Relaxed crystal structures

MgAlO(PO4) (C2/c), relaxed in r2SCAN:
{"group": "C2/c", "cell": {"a": 7.382, "b": 7.426, "c": 6.928, "beta": 121.3}, "sites": [["Al", "4b", 0, 0.5, 0], ["Mg", "4c", 0.25, 0.25, 0], ["P", "4e", 0, 0.1286, 0.25], ["O", "4e", 0, 0.5953, 0.25], ["O", "8f", 0.0276, 0.2511, 0.0887], ["O", "8f", 0.8061, 0.0046, 0.1349]]}

MgAlO(PO4) (C2/m), relaxed in r2SCAN:
{"group": "C2/m", "cell": {"a": 9.51, "b": 5.992, "c": 7.503, "beta": 121.95}, "sites": [["Mg", "4e", 0.25, 0.25, 0], ["Al", "4i", 0.0662, 0, 0.2121], ["P", "4i", 0.1245, 0.5, 0.302], ["O", "4i", 0.1452, 0, 0.0457], ["O", "4i", 0.2125, 0.5, 0.1799], ["O", "4i", 0.2453, 0.5, 0.5371], ["O", "8j", 0.0094, 0.2915, 0.2399]]}

CuAlO(PO4) (C2/m), relaxed in r2SCAN:
{"group": "C2/m", "cell": {"a": 9.828, "b": 5.804, "c": 6.964, "beta": 115.91}, "sites": [["Cu", "4e", 0.25, 0.25, 0], ["Al", "4i", 0.0676, 0, 0.2273], ["P", "4i", 0.1253, 0.5, 0.3247], ["O", "4i", 0.131, 0, 0.0202], ["O", "4i", 0.199, 0.5, 0.1668], ["O", "4i", 0.2439, 0.5, 0.5544], ["O", "8j", 0.0227, 0.2865, 0.2796]]}

FeAlO(PO4) (C2/m), relaxed in r2SCAN:
{"group": "C2/m", "cell": {"a": 9.767, "b": 5.914, "c": 7.5, "beta": 121.14}, "sites": [["Fe", "4e", 0.25, 0.25, 0], ["Al", "4i", 0.0696, 0, 0.2192], ["P", "4i", 0.1254, 0.5, 0.3128], ["O", "4i", 0.1384, 0, 0.0385], ["O", "4i", 0.2126, 0.5, 0.1928], ["O", "4i", 0.2386, 0.5, 0.5472], ["O", "8j", 0.0146, 0.2882, 0.2519]]}

ZnAlO(PO4) (C2/m), relaxed in r2SCAN:
{"group": "C2/m", "cell": {"a": 9.611, "b": 5.931, "c": 7.424, "beta": 120.39}, "sites": [["Zn", "4e", 0.25, 0.25, 0], ["Al", "4i", 0.0684, 0, 0.2179], ["P", "4i", 0.1257, 0.5, 0.3123], ["O", "4i", 0.1401, 0, 0.0369], ["O", "4i", 0.2144, 0.5, 0.1894], ["O", "4i", 0.2401, 0.5, 0.5464], ["O", "8j", 0.0141, 0.2891, 0.2514]]}

MnAlO(PO4) (C2/m), relaxed in r2SCAN:
{"group": "C2/m", "cell": {"a": 10.03, "b": 5.975, "c": 7.503, "beta": 121.55}, "sites": [["Mn", "4e", 0.25, 0.25, 0], ["Al", "4i", 0.0702, 0, 0.216], ["P", "4i", 0.1288, 0.5, 0.3144], ["O", "4i", 0.1332, 0, 0.0329], ["O", "4i", 0.2152, 0.5, 0.1956], ["O", "4i", 0.2407, 0.5, 0.5498], ["O", "8j", 0.0207, 0.2903, 0.2517]]}
